Relaxed structures from a DFT study of Si substituting for Ni at the coincidence interface of Pnma NiSi(010) with two sheets of graphene

They can include metastable forms and reference structures, such as a clean host or a free molecule. Learned potentials proposed many of the starting structures, and made any amorphous part.

A periodic cell (Ni47Si49), relaxed in r2SCAN+rVV10:
96
Lattice="10.1996 0 0 0 10.0119 0 0 0 11.1134" pbc="T T T"
Si 0.909 0.837 0.438
Si 0.9 4.181 0.448
Si 0.9 7.503 0.447
Si 6.011 0.837 0.461
Si 6 4.173 0.462
Si 6 7.51 0.462
Ni 2.502 2.506 1.034
Ni 7.609 2.536 1.039
Ni 2.509 5.843 1.038
Ni 7.603 5.842 1.049
Ni 7.608 9.149 1.039
Ni 2.503 9.179 1.033
Ni 5.06 2.493 1.734
Ni 10.165 2.49 1.735
Ni 5.061 5.841 1.725
Ni 10.158 5.841 1.724
Ni 5.06 9.191 1.733
Ni 10.164 9.19 1.733
Si 8.48 0.835 2.23
Si 3.445 0.837 2.307
Si 3.485 4.188 2.294
Si 8.567 4.183 2.319
Si 3.485 7.497 2.294
Si 8.566 7.5 2.318
Si 6.741 2.506 3.247
Si 1.7 2.611 3.192
Si 1.642 5.842 3.226
Si 6.735 5.841 3.244
Si 1.699 9.075 3.191
Si 6.741 9.176 3.247
Ni 5.125 0.835 3.82
Ni 0.047 4.199 3.824
Ni 5.145 4.165 3.826
Ni 0.048 7.486 3.823
Ni 5.144 7.52 3.826
Si 0.036 0.835 3.865
Ni 2.478 0.836 4.465
Ni 7.725 0.834 4.476
Ni 2.601 4.202 4.516
Ni 7.684 4.174 4.512
Ni 2.601 7.482 4.516
Ni 7.684 7.506 4.512
Si 4.173 2.495 5.081
Si 4.211 5.842 5.093
Si 9.281 5.841 5.106
Si 4.174 9.189 5.082
Si 9.291 2.598 5.173
Si 9.29 9.084 5.172
Si 6.003 0.836 5.994
Si 0.917 4.194 6.029
Si 6 4.168 6.022
Si 0.918 7.49 6.029
Si 5.999 7.517 6.023
Si 0.941 0.837 6.184
Ni 2.504 2.519 6.595
Ni 7.591 2.494 6.614
Ni 2.519 5.842 6.605
Ni 7.594 5.843 6.607
Ni 2.503 9.168 6.595
Ni 7.591 9.19 6.614
Ni 5.054 2.495 7.281
Ni 10.148 2.532 7.323
Ni 5.057 5.841 7.288
Ni 10.151 5.841 7.295
Ni 10.149 9.149 7.322
Ni 5.054 9.189 7.281
Si 3.455 0.837 7.864
Si 8.549 0.835 7.886
Si 3.462 4.174 7.873
Si 8.544 4.181 7.879
Si 3.464 7.511 7.871
Si 8.544 7.503 7.88
Si 1.645 2.512 8.806
Si 6.728 2.499 8.807
Si 1.638 5.842 8.8
Si 6.73 5.84 8.804
Si 1.645 9.172 8.805
Si 6.728 9.182 8.807
Ni 0.04 0.836 9.379
Ni 5.136 0.837 9.381
Ni 0.036 4.185 9.38
Ni 5.139 4.17 9.381
Ni 0.036 7.501 9.378
Ni 5.139 7.513 9.381
Ni 2.596 0.834 10.061
Ni 7.689 0.835 10.075
Ni 2.592 4.175 10.065
Ni 7.683 4.172 10.067
Ni 2.593 7.509 10.064
Ni 7.682 7.509 10.067
Si 4.193 2.504 10.648
Si 9.292 2.513 10.637
Si 4.187 5.842 10.639
Si 9.281 5.842 10.646
Si 4.194 9.179 10.647
Si 9.291 9.168 10.636

A periodic cell (C84Ni64Si66), relaxed in r2SCAN+rVV10 with the first 58 atoms held:
214
Lattice="5.0979 5.5565 0 -10.1958 11.1131 0 0.3987 -1.5391 21.9629" pbc="T T T"
C 0.135 -0.316 16.065
C -0.919 0.656 16.063
C 1.834 1.535 16.065
C -0.594 2.065 16.065
C 0.781 2.507 16.068
C -3.021 2.595 16.069
C -1.647 3.036 16.068
C 3.533 3.387 16.069
C 1.106 3.917 16.067
C -1.322 4.446 16.077
C 2.48 4.359 16.07
C 0.053 4.889 16.073
C -3.749 4.976 16.093
C -2.375 5.417 16.093
C 2.805 5.77 16.07
C -4.802 5.947 16.101
C 0.378 6.3 16.075
C 1.752 6.742 16.068
C -2.049 6.828 16.102
C -0.675 7.27 16.094
C -4.477 7.357 16.11
C -3.103 7.799 16.105
C -6.905 7.886 16.104
C -5.531 8.328 16.111
C -0.35 8.68 16.095
C -7.959 8.858 16.09
C 1.024 9.122 16.084
C -2.778 9.209 16.11
C -5.206 9.739 16.106
C -1.403 9.651 16.106
C -3.831 10.181 16.111
C -7.634 10.268 16.077
C -6.26 10.71 16.086
C -1.078 11.061 16.106
C -8.687 11.239 16.065
C -3.506 11.59 16.111
C -2.132 12.033 16.112
C -5.935 12.12 16.08
C -4.56 12.562 16.097
C -6.988 13.09 16.068
C -4.235 13.972 16.084
C -5.289 14.943 16.072
Si -0.189 -0.457 19.531
Si -2.741 3.088 19.543
Si 2.358 3.109 19.535
Si -5.304 5.098 19.546
Si -0.199 5.089 19.543
Si -2.754 8.647 19.548
Si -7.851 8.66 19.534
Si -5.306 10.656 19.54
Ni 0.627 1.664 19.604
Ni -1.927 6.532 19.612
Ni 3.173 6.527 19.611
Ni -4.482 7.213 19.619
Ni 0.625 7.204 19.621
Ni -7.029 12.102 19.615
Ni -1.935 12.096 19.614
Ni -4.481 12.772 19.607
Si -3.166 4.691 0.838
Si -5.727 6.561 0.832
Si -0.615 6.551 0.848
Si -8.275 10.273 0.844
Si -3.175 10.251 0.83
Si -5.727 12.136 0.831
Si -0.611 1.012 0.85
Ni -2.297 2.507 0.878
Ni 0.253 3.206 0.882
Si 1.931 4.717 0.852
Ni -7.407 8.073 0.868
Ni -2.303 8.057 0.861
Ni 0.251 8.745 0.866
Ni -4.858 8.752 0.862
Ni -7.404 13.638 0.879
Ni -4.854 14.325 0.864
Si 1.197 1.945 2.541
Si -1.341 3.782 2.528
Ni -4.77 5.278 2.5
Ni 0.34 5.29 2.536
Ni -2.217 5.96 2.509
Ni 2.895 5.981 2.532
Si -3.912 7.453 2.489
Si 1.2 7.471 2.519
Si -1.358 9.334 2.5
Si -6.462 9.362 2.503
Ni -9.858 10.87 2.531
Ni -4.772 10.858 2.493
Ni -7.317 11.548 2.514
Ni -2.226 11.526 2.499
Si -3.908 13.042 2.502
Si -6.447 14.921 2.519
Ni -2.33 8.045 4.141
Ni -7.412 8.082 4.143
Ni -4.866 8.736 4.135
Si -3.185 10.226 4.13
Si -0.607 1.015 4.215
Ni -2.298 2.512 4.179
Ni 0.257 3.207 4.215
Si -3.175 4.688 4.168
Si 1.951 4.722 4.211
Si -5.735 6.551 4.152
Si -0.632 6.559 4.178
Ni 0.233 8.742 4.157
Si -8.272 10.287 4.191
Si -5.711 12.145 4.153
Ni -7.389 13.655 4.186
Ni -4.849 14.332 4.163
Ni -4.795 5.253 5.801
Ni 0.333 5.295 5.822
Ni -2.252 5.961 5.822
Si -3.956 7.454 5.832
Si 1.206 7.503 5.842
Si -1.391 9.3 5.814
Si -6.423 9.365 5.787
Ni -4.758 10.851 5.789
Ni -2.263 11.506 5.756
Ni -7.29 11.567 5.833
Si -3.909 13.075 5.846
Si 1.241 1.972 5.893
Si -1.389 3.798 5.869
Si 3.81 3.792 5.88
Ni 2.891 6.002 5.885
Ni -9.847 10.889 5.889
Si -5.892 6.444 7.412
Ni -2.377 8.018 7.448
Ni -7.402 8.126 7.364
Ni 0.205 8.765 7.449
Si -3.187 10.175 7.432
Si -0.651 1.12 7.531
Ni 0.238 3.254 7.489
Si 1.943 4.709 7.543
Si -0.625 6.566 7.457
Si -8.213 10.262 7.512
Si -5.653 12.103 7.45
Ni -2.364 2.62 7.582
Ni 2.879 2.555 7.551
Si -3.25 4.814 7.61
Ni -4.89 8.654 7.561
Ni -4.81 14.278 7.626
Ni 0.443 -0.14 8.974
Ni -5.073 5.169 9.041
Ni 0.369 5.311 9.042
Ni 2.854 6.095 9.04
Si 1.189 1.954 9.121
Si -1.392 3.961 9.136
Ni -2.106 6.165 9.136
Si -4.031 7.225 9.148
Ni -4.623 10.873 9.062
Ni -7.221 11.596 9.087
Si 3.772 4.089 9.174
Si 1.061 7.461 9.209
Si -6.457 9.481 9.172
Si -3.464 12.97 9.27
Si -1.15 8.529 9.395
Ni -6.299 7.293 9.507
Si -2.255 10.774 9.582
Si -5.71 13.107 9.842
C 0.154 -0.362 12.749
C 0.478 1.047 12.735
C -1.95 1.577 12.711
C -0.575 2.019 12.717
C 2.177 2.9 12.749
C -0.25 3.428 12.718
C 1.124 3.871 12.725
C -2.678 3.958 12.726
C -1.303 4.4 12.723
C 3.876 4.752 12.75
C -3.73 4.929 12.744
C 1.448 5.28 12.719
C 2.823 5.723 12.721
C -0.979 5.809 12.732
C 0.395 6.252 12.725
C 0.72 7.662 12.733
C 2.095 8.105 12.72
C 1.853 1.489 12.756
C 3.551 3.344 12.779
C -3.406 6.338 12.757
C -2.031 6.78 12.75
C -5.832 6.868 12.786
C -4.457 7.31 12.776
C -6.885 7.84 12.795
C -1.707 8.191 12.767
C -0.332 8.633 12.757
C -4.133 8.72 12.784
C -2.76 9.162 12.787
C -6.561 9.25 12.79
C -5.186 9.692 12.79
C -8.989 9.779 12.773
C -0.007 10.043 12.76
C -7.614 10.222 12.78
C -2.435 10.573 12.796
C -1.059 11.015 12.787
C -4.862 11.102 12.805
C -3.488 11.546 12.811
C -7.291 11.631 12.783
C -5.916 12.072 12.81
C -3.162 12.955 12.808
C -5.591 13.485 12.806
C -4.214 13.927 12.804
Si 1.61 0.405 21.149
Si -0.927 2.23 21.147
Si -3.485 5.939 21.138
Si 1.619 5.939 21.146
Si -6.043 7.803 21.145
Si -0.935 7.795 21.144
Si -3.489 11.509 21.141
Si -6.035 13.362 21.146
Ni -4.371 3.759 21.15
Ni 0.73 3.76 21.154
Ni -1.819 4.416 21.157
Ni 3.286 4.428 21.159
Ni -9.469 9.332 21.152
Ni -4.38 9.326 21.151
Ni -6.926 9.988 21.154
Ni -1.828 9.98 21.151

A periodic cell (C84Ni64Si66), relaxed in r2SCAN+rVV10 with the first 58 atoms held:
214
Lattice="5.0979 5.5565 0 -10.1958 11.1131 0 0.3987 -1.5391 21.9629" pbc="T T T"
C 0.135 -0.316 16.065
C -0.919 0.656 16.063
C 1.834 1.535 16.065
C -0.594 2.065 16.065
C 0.781 2.507 16.068
C -3.021 2.595 16.069
C -1.647 3.036 16.068
C 3.533 3.387 16.069
C 1.106 3.917 16.067
C -1.322 4.446 16.077
C 2.48 4.359 16.07
C 0.053 4.889 16.073
C -3.749 4.976 16.093
C -2.375 5.417 16.093
C 2.805 5.77 16.07
C -4.802 5.947 16.101
C 0.378 6.3 16.075
C 1.752 6.742 16.068
C -2.049 6.828 16.102
C -0.675 7.27 16.094
C -4.477 7.357 16.11
C -3.103 7.799 16.105
C -6.905 7.886 16.104
C -5.531 8.328 16.111
C -0.35 8.68 16.095
C -7.959 8.858 16.09
C 1.024 9.122 16.084
C -2.778 9.209 16.11
C -5.206 9.739 16.106
C -1.403 9.651 16.106
C -3.831 10.181 16.111
C -7.634 10.268 16.077
C -6.26 10.71 16.086
C -1.078 11.061 16.106
C -8.687 11.239 16.065
C -3.506 11.59 16.111
C -2.132 12.033 16.112
C -5.935 12.12 16.08
C -4.56 12.562 16.097
C -6.988 13.09 16.068
C -4.235 13.972 16.084
C -5.289 14.943 16.072
Si -0.189 -0.457 19.531
Si -2.741 3.088 19.543
Si 2.358 3.109 19.535
Si -5.304 5.098 19.546
Si -0.199 5.089 19.543
Si -2.754 8.647 19.548
Si -7.851 8.66 19.534
Si -5.306 10.656 19.54
Ni 0.627 1.664 19.604
Ni -1.927 6.532 19.612
Ni 3.173 6.527 19.611
Ni -4.482 7.213 19.619
Ni 0.625 7.204 19.621
Ni -7.029 12.102 19.615
Ni -1.935 12.096 19.614
Ni -4.481 12.772 19.607
Si -0.618 1.01 0.85
Si -3.168 4.697 0.842
Si -5.721 6.563 0.832
Si -0.615 6.556 0.845
Si -8.276 10.269 0.839
Si -3.17 10.254 0.83
Si -5.727 12.135 0.831
Ni -2.3 2.509 0.882
Ni 0.247 3.204 0.876
Si 1.927 4.711 0.851
Ni -7.405 8.072 0.867
Ni -2.301 8.063 0.865
Ni 0.251 8.749 0.87
Ni -4.853 8.754 0.857
Ni -7.407 13.634 0.871
Ni -4.856 14.322 0.864
Si 1.194 1.935 2.526
Si -1.347 3.792 2.524
Ni -4.764 5.29 2.509
Ni 0.335 5.293 2.533
Ni -2.215 5.971 2.51
Ni 2.884 5.974 2.532
Si -3.907 7.469 2.498
Si 1.195 7.474 2.522
Si -1.35 9.342 2.504
Si -6.455 9.361 2.495
Ni -9.866 10.857 2.521
Ni -4.767 10.857 2.49
Ni -7.317 11.545 2.506
Ni -2.221 11.531 2.501
Si -3.91 13.042 2.504
Si -6.454 14.905 2.523
Ni -7.412 8.081 4.136
Ni -4.862 8.753 4.146
Si -3.18 10.241 4.137
Si -0.619 1.009 4.189
Ni -2.302 2.519 4.174
Ni 0.24 3.194 4.199
Si -3.165 4.708 4.181
Si 1.926 4.693 4.193
Si -5.721 6.571 4.152
Si -0.631 6.565 4.185
Ni -2.319 8.061 4.15
Ni 0.248 8.756 4.167
Si -8.261 10.275 4.169
Si -5.71 12.138 4.155
Ni -7.403 13.634 4.186
Ni -4.849 14.319 4.171
Ni -4.778 5.295 5.812
Ni 0.323 5.297 5.83
Ni 2.855 5.96 5.85
Si -3.941 7.492 5.844
Si -1.363 9.33 5.809
Si -6.44 9.374 5.791
Ni -9.853 10.843 5.821
Ni -4.755 10.857 5.801
Ni -2.247 11.538 5.75
Ni -7.298 11.559 5.816
Si 1.216 1.962 5.909
Si 3.799 3.748 5.881
Si -1.379 3.792 5.882
Ni -2.244 5.974 5.852
Si 1.231 7.52 5.856
Si -3.896 13.094 5.874
Si -0.66 1.056 7.365
Si -5.886 6.542 7.401
Si -0.608 6.633 7.426
Ni -7.423 8.209 7.434
Ni 0.233 8.808 7.447
Si -3.125 10.209 7.405
Ni 2.856 2.479 7.488
Ni 0.163 3.187 7.547
Si 1.929 4.591 7.498
Ni -2.361 8.065 7.456
Si -5.674 12.065 7.48
Ni -2.345 2.626 7.616
Si -3.228 4.833 7.636
Ni -4.879 8.729 7.564
Si -8.246 10.371 7.552
Ni -4.783 14.352 7.615
Ni 0.42 5.355 8.928
Ni -5.089 5.234 9.013
Ni 2.87 6.028 9.019
Ni -4.484 10.851 9.038
Ni 0.299 -0.03 9.094
Si 3.716 3.941 9.135
Ni -2.077 6.245 9.138
Si -4.032 7.271 9.141
Si -1.365 4.096 9.213
Si 1.08 7.462 9.221
Si -6.413 9.601 9.176
Si -3.568 12.959 9.274
Si -1.087 8.566 9.415
Ni -6.326 7.361 9.506
Si -7.67 11.626 9.545
Ni -5.834 12.977 9.504
Si -0.59 1.984 9.625
Si -2.211 10.818 9.628
C 1.479 5.312 12.746
C 0.185 -0.332 12.76
C 0.509 1.077 12.776
C 1.883 1.52 12.775
C -1.92 1.607 12.762
C -0.543 2.05 12.773
C 2.208 2.93 12.757
C 3.582 3.373 12.752
C -0.219 3.46 12.769
C 1.155 3.902 12.753
C -2.646 3.988 12.755
C -1.271 4.431 12.761
C 3.907 4.782 12.751
C -3.699 4.96 12.759
C -0.947 5.84 12.758
C 2.854 5.754 12.75
C 0.427 6.283 12.753
C -3.374 6.369 12.767
C -2 6.811 12.766
C -5.801 6.899 12.779
C -4.426 7.341 12.776
C 0.752 7.692 12.759
C -6.854 7.871 12.778
C 2.126 8.135 12.757
C -1.676 8.221 12.776
C -0.301 8.664 12.77
C -4.102 8.751 12.779
C -2.728 9.192 12.786
C -6.53 9.28 12.78
C -5.155 9.722 12.778
C -8.958 9.809 12.765
C 0.024 10.074 12.769
C -7.583 10.251 12.781
C -2.404 10.603 12.787
C -1.027 11.046 12.785
C -4.831 11.133 12.779
C -3.458 11.576 12.789
C -7.259 11.661 12.781
C -5.884 12.104 12.774
C -3.133 12.984 12.78
C -5.56 13.514 12.757
C -4.185 13.956 12.766
Si 1.608 0.402 21.145
Si -0.93 2.232 21.146
Ni -4.37 3.759 21.148
Si -3.483 5.939 21.138
Si 1.619 5.941 21.148
Si -6.043 7.804 21.143
Si -0.934 7.795 21.144
Ni -6.926 9.987 21.15
Si -3.489 11.509 21.14
Si -6.035 13.361 21.145
Ni 0.729 3.762 21.152
Ni -1.819 4.418 21.16
Ni 3.283 4.427 21.164
Ni -9.472 9.33 21.153
Ni -4.379 9.326 21.154
Ni -1.826 9.982 21.151

A periodic cell (C84Ni65Si65), relaxed in r2SCAN+rVV10 with the first 58 atoms held:
214
Lattice="5.0979 5.5565 0 -10.1958 11.1131 0 0.3987 -1.5391 21.9629" pbc="T T T"
C 0.135 -0.316 16.065
C -0.919 0.656 16.063
C 1.834 1.535 16.065
C -0.594 2.065 16.065
C 0.781 2.507 16.068
C -3.021 2.595 16.069
C -1.647 3.036 16.068
C 3.533 3.387 16.069
C 1.106 3.917 16.067
C -1.322 4.446 16.077
C 2.48 4.359 16.07
C 0.053 4.889 16.073
C -3.749 4.976 16.093
C -2.375 5.417 16.093
C 2.805 5.77 16.07
C -4.802 5.947 16.101
C 0.378 6.3 16.075
C 1.752 6.742 16.068
C -2.049 6.828 16.102
C -0.675 7.27 16.094
C -4.477 7.357 16.11
C -3.103 7.799 16.105
C -6.905 7.886 16.104
C -5.531 8.328 16.111
C -0.35 8.68 16.095
C -7.959 8.858 16.09
C 1.024 9.122 16.084
C -2.778 9.209 16.11
C -5.206 9.739 16.106
C -1.403 9.651 16.106
C -3.831 10.181 16.111
C -7.634 10.268 16.077
C -6.26 10.71 16.086
C -1.078 11.061 16.106
C -8.687 11.239 16.065
C -3.506 11.59 16.111
C -2.132 12.033 16.112
C -5.935 12.12 16.08
C -4.56 12.562 16.097
C -6.988 13.09 16.068
C -4.235 13.972 16.084
C -5.289 14.943 16.072
Si -0.189 -0.457 19.531
Si -2.741 3.088 19.543
Si 2.358 3.109 19.535
Si -5.304 5.098 19.546
Si -0.199 5.089 19.543
Si -2.754 8.647 19.548
Si -7.851 8.66 19.534
Si -5.306 10.656 19.54
Ni 0.627 1.664 19.604
Ni -1.927 6.532 19.612
Ni 3.173 6.527 19.611
Ni -4.482 7.213 19.619
Ni 0.625 7.204 19.621
Ni -7.029 12.102 19.615
Ni -1.935 12.096 19.614
Ni -4.481 12.772 19.607
Si -3.174 4.699 0.843
Si 1.928 4.709 0.85
Si -5.724 6.56 0.838
Si -0.62 6.559 0.845
Si -8.271 10.27 0.845
Si -3.176 10.255 0.837
Si -5.725 12.129 0.837
Si -0.617 1.011 0.851
Ni -2.301 2.51 0.882
Ni 0.249 3.204 0.878
Ni -7.405 8.072 0.876
Ni -2.306 8.063 0.87
Ni -4.857 8.754 0.868
Ni 0.246 8.751 0.873
Ni -7.403 13.632 0.872
Ni -4.852 14.319 0.876
Si 1.201 1.932 2.525
Si -1.35 3.794 2.522
Ni -4.77 5.288 2.517
Ni 0.333 5.295 2.528
Ni -2.221 5.972 2.512
Ni 2.884 5.974 2.53
Si -3.912 7.468 2.507
Si 1.191 7.475 2.521
Si -1.359 9.341 2.514
Si -6.457 9.358 2.513
Ni -9.862 10.857 2.522
Ni -4.77 10.856 2.508
Ni -7.311 11.542 2.518
Ni -2.224 11.527 2.51
Si -3.909 13.036 2.514
Si -6.453 14.905 2.525
Si -0.615 1.018 4.18
Ni -2.305 2.518 4.167
Ni 0.242 3.196 4.188
Si -3.167 4.702 4.181
Si 1.931 4.692 4.187
Si -5.731 6.564 4.167
Si -0.636 6.564 4.181
Ni -7.413 8.083 4.158
Ni -2.326 8.059 4.159
Ni -4.867 8.75 4.161
Ni 0.242 8.753 4.171
Si -3.195 10.245 4.159
Si -8.257 10.28 4.186
Si -5.712 12.129 4.187
Ni -7.4 13.633 4.189
Ni -4.849 14.317 4.165
Ni -4.781 5.278 5.817
Ni 0.325 5.291 5.815
Ni -2.242 5.965 5.85
Ni 2.862 5.975 5.833
Si -1.378 9.324 5.824
Si -6.434 9.385 5.812
Ni -9.86 10.843 5.802
Ni -2.259 11.525 5.775
Si 1.218 1.96 5.9
Si -1.372 3.784 5.876
Si 3.787 3.751 5.886
Si -3.941 7.479 5.852
Si 1.229 7.514 5.851
Ni -4.766 10.876 5.867
Ni -7.302 11.564 5.854
Si -3.916 13.085 5.883
Si -0.643 1.025 7.373
Si -5.877 6.511 7.404
Si -0.6 6.606 7.433
Ni -7.408 8.173 7.404
Ni 0.233 8.787 7.445
Si -3.15 10.195 7.448
Ni 2.822 2.524 7.52
Ni 0.186 3.18 7.535
Si 1.923 4.638 7.49
Ni -2.357 8.042 7.468
Ni -2.325 2.61 7.603
Si -3.21 4.8 7.624
Ni -4.88 8.705 7.578
Si -8.286 10.332 7.557
Si -5.717 12.106 7.574
Ni -4.811 14.349 7.569
Ni -5.052 5.21 9.01
Ni 0.425 5.343 8.96
Ni 2.883 6.065 9.037
Ni 0.277 -0.153 9.051
Ni -2.067 6.183 9.132
Si -3.995 7.255 9.144
Ni -4.537 10.877 9.093
Ni -7.349 11.534 9.131
Si 3.638 3.945 9.165
Si -1.341 4.022 9.221
Si 1.081 7.464 9.217
Si -6.445 9.547 9.193
Si -3.466 13 9.307
Si -1.097 8.561 9.41
Ni -6.268 7.339 9.496
Si -0.362 1.941 9.592
Si -2.198 10.812 9.617
Ni -5.619 13.148 9.601
C 0.204 -0.353 12.716
C 0.528 1.056 12.731
C 1.902 1.499 12.713
C -1.901 1.586 12.743
C -0.525 2.029 12.748
C 2.226 2.909 12.712
C 3.6 3.353 12.705
C 1.173 3.881 12.728
C -2.628 3.967 12.75
C 3.926 4.762 12.716
C 1.498 5.291 12.728
C 2.873 5.733 12.726
C 0.446 6.262 12.745
C 2.145 8.114 12.748
C -6.511 9.26 12.744
C -8.939 9.789 12.716
C -7.564 10.231 12.72
C -4.812 11.112 12.741
C -7.241 11.64 12.705
C -5.865 12.082 12.707
C -5.541 13.494 12.698
C -4.165 13.936 12.723
C -0.2 3.439 12.75
C -1.253 4.41 12.753
C -3.68 4.939 12.757
C -0.929 5.819 12.753
C -3.356 6.348 12.766
C -1.981 6.79 12.763
C -5.782 6.878 12.774
C -4.408 7.32 12.772
C 0.77 7.671 12.753
C -6.835 7.85 12.76
C -1.657 8.2 12.774
C -0.282 8.643 12.768
C -4.084 8.73 12.768
C -2.71 9.171 12.78
C -5.136 9.702 12.751
C 0.043 10.053 12.768
C -2.385 10.582 12.779
C -1.009 11.025 12.782
C -3.439 11.555 12.767
C -3.113 12.964 12.754
Si 1.609 0.402 21.147
Si -0.93 2.232 21.147
Si -3.486 5.942 21.142
Si -6.042 7.801 21.147
Si -0.937 7.795 21.146
Ni -6.925 9.986 21.149
Si -3.49 11.511 21.146
Si -6.032 13.359 21.148
Ni -4.373 3.761 21.15
Ni 0.729 3.762 21.155
Ni -1.822 4.419 21.16
Ni 3.283 4.427 21.162
Si 1.617 5.943 21.151
Ni -9.47 9.329 21.156
Ni -4.379 9.326 21.152
Ni -1.828 9.981 21.155

A periodic cell (C84Ni64Si66), relaxed in r2SCAN+rVV10 with the first 58 atoms held:
214
Lattice="5.0979 5.5565 0 -10.1958 11.1131 0 0.3987 -1.5391 21.9629" pbc="T T T"
C 0.135 -0.316 16.065
C -0.919 0.656 16.063
C 1.834 1.535 16.065
C -0.594 2.065 16.065
C 0.781 2.507 16.068
C -3.021 2.595 16.069
C -1.647 3.036 16.068
C 3.533 3.387 16.069
C 1.106 3.917 16.067
C -1.322 4.446 16.077
C 2.48 4.359 16.07
C 0.053 4.889 16.073
C -3.749 4.976 16.093
C -2.375 5.417 16.093
C 2.805 5.77 16.07
C -4.802 5.947 16.101
C 0.378 6.3 16.075
C 1.752 6.742 16.068
C -2.049 6.828 16.102
C -0.675 7.27 16.094
C -4.477 7.357 16.11
C -3.103 7.799 16.105
C -6.905 7.886 16.104
C -5.531 8.328 16.111
C -0.35 8.68 16.095
C -7.959 8.858 16.09
C 1.024 9.122 16.084
C -2.778 9.209 16.11
C -5.206 9.739 16.106
C -1.403 9.651 16.106
C -3.831 10.181 16.111
C -7.634 10.268 16.077
C -6.26 10.71 16.086
C -1.078 11.061 16.106
C -8.687 11.239 16.065
C -3.506 11.59 16.111
C -2.132 12.033 16.112
C -5.935 12.12 16.08
C -4.56 12.562 16.097
C -6.988 13.09 16.068
C -4.235 13.972 16.084
C -5.289 14.943 16.072
Si -0.189 -0.457 19.531
Si -2.741 3.088 19.543
Si 2.358 3.109 19.535
Si -5.304 5.098 19.546
Si -0.199 5.089 19.543
Si -2.754 8.647 19.548
Si -7.851 8.66 19.534
Si -5.306 10.656 19.54
Ni 0.627 1.664 19.604
Ni -1.927 6.532 19.612
Ni 3.173 6.527 19.611
Ni -4.482 7.213 19.619
Ni 0.625 7.204 19.621
Ni -7.029 12.102 19.615
Ni -1.935 12.096 19.614
Ni -4.481 12.772 19.607
Si -0.616 1.014 0.847
Si -3.162 4.697 0.843
Si -5.722 6.564 0.833
Si -0.614 6.554 0.848
Si -3.175 10.25 0.829
Si -8.276 10.275 0.841
Si -5.731 12.135 0.833
Ni -2.298 2.51 0.876
Ni 0.25 3.209 0.877
Si 1.93 4.717 0.852
Ni -7.407 8.075 0.87
Ni -2.299 8.058 0.866
Ni 0.255 8.747 0.875
Ni -4.856 8.754 0.867
Ni -7.407 13.637 0.876
Ni -4.855 14.325 0.868
Si 1.191 1.941 2.532
Si -1.342 3.787 2.527
Ni -4.763 5.285 2.504
Ni 0.339 5.295 2.535
Ni -2.209 5.964 2.519
Ni 2.891 5.98 2.534
Si -3.906 7.46 2.497
Si 1.206 7.475 2.526
Si -1.351 9.339 2.503
Si -6.465 9.373 2.497
Ni -9.863 10.867 2.521
Ni -4.774 10.862 2.5
Ni -2.224 11.527 2.489
Ni -7.321 11.55 2.515
Si -3.913 13.04 2.503
Si -6.456 14.916 2.521
Si -5.73 6.566 4.144
Ni -7.412 8.087 4.125
Ni -2.318 8.051 4.143
Ni -4.872 8.749 4.134
Si -3.178 10.23 4.125
Si -0.61 1.012 4.202
Ni -2.29 2.519 4.185
Ni 0.252 3.205 4.206
Si -3.165 4.695 4.182
Si 1.934 4.723 4.212
Si -0.621 6.56 4.196
Ni 0.247 8.748 4.166
Si -8.266 10.294 4.198
Si -5.732 12.145 4.164
Ni -7.407 13.65 4.19
Ni -4.854 14.335 4.153
Ni -2.248 11.523 5.742
Ni -4.785 5.285 5.806
Ni -2.248 5.966 5.842
Si -3.948 7.476 5.818
Si -1.384 9.333 5.805
Si -6.453 9.379 5.797
Ni -4.766 10.855 5.772
Si -3.886 13.07 5.816
Si 1.217 1.961 5.903
Si -1.351 3.773 5.897
Si 3.781 3.769 5.871
Ni 0.334 5.298 5.856
Ni 2.884 5.989 5.879
Si 1.242 7.532 5.863
Ni -9.858 10.861 5.855
Ni -7.301 11.562 5.877
Si -5.901 6.508 7.402
Si -0.637 6.673 7.4
Ni -2.396 8.084 7.432
Ni -7.421 8.179 7.416
Ni 0.221 8.816 7.442
Si -3.2 10.234 7.417
Si -0.612 0.956 7.545
Si 1.948 4.626 7.517
Ni -4.896 8.709 7.508
Si -5.593 12.132 7.476
Ni -4.803 14.326 7.493
Ni 2.87 2.529 7.578
Ni -2.317 2.611 7.607
Ni 0.226 3.157 7.594
Si -3.219 4.812 7.621
Si -8.359 10.364 7.62
Ni 0.388 5.394 8.886
Ni -5.061 5.216 9.006
Ni 2.829 6.065 9.033
Ni -7.131 11.494 9.042
Si 1.3 1.637 9.088
Si 3.91 4.134 9.053
Ni -2.106 6.27 9.111
Si -4.061 7.296 9.13
Ni -4.582 10.916 9.103
Si -1.378 4.14 9.167
Si 1.042 7.484 9.223
Si -6.384 9.454 9.213
Si -3.488 12.976 9.285
Si -1.129 8.55 9.406
Ni -6.327 7.273 9.53
Si -2.233 10.758 9.597
Ni -5.619 13.24 9.574
Si -0.884 2.028 9.886
C 0.166 -0.304 12.742
C 1.865 1.548 12.744
C 2.189 2.958 12.737
C 3.562 3.402 12.724
C 3.888 4.811 12.743
C -8.976 9.838 12.73
C -7.602 10.28 12.736
C -4.849 11.161 12.748
C -7.278 11.689 12.73
C -5.903 12.131 12.723
C -5.579 13.542 12.711
C -4.202 13.985 12.731
C 0.492 1.104 12.767
C -1.94 1.635 12.789
C -0.561 2.078 12.787
C -0.237 3.49 12.782
C 1.136 3.931 12.755
C -2.665 4.017 12.772
C -1.29 4.46 12.777
C -3.718 4.989 12.768
C 1.461 5.341 12.759
C 2.834 5.782 12.767
C -0.966 5.869 12.769
C 0.408 6.312 12.768
C -3.393 6.398 12.773
C -2.019 6.84 12.773
C -5.82 6.927 12.775
C -4.445 7.37 12.775
C 0.732 7.721 12.774
C -6.873 7.899 12.764
C -1.695 8.25 12.781
C 2.107 8.164 12.78
C -0.32 8.693 12.779
C -4.121 8.779 12.772
C -2.748 9.221 12.784
C -6.548 9.309 12.751
C -5.174 9.751 12.756
C 0.005 10.103 12.775
C -2.423 10.632 12.781
C -1.047 11.075 12.785
C -3.477 11.604 12.77
C -3.151 13.013 12.758
Si 1.61 0.404 21.147
Si -0.928 2.234 21.144
Si -3.483 5.942 21.142
Si 1.617 5.942 21.149
Si -6.042 7.804 21.145
Si -0.932 7.793 21.146
Ni -6.926 9.988 21.148
Si -3.491 11.51 21.143
Si -6.035 13.361 21.147
Ni -4.37 3.761 21.152
Ni 0.731 3.762 21.155
Ni -1.819 4.418 21.157
Ni 3.284 4.428 21.158
Ni -9.471 9.331 21.153
Ni -4.38 9.327 21.154
Ni -1.827 9.981 21.152
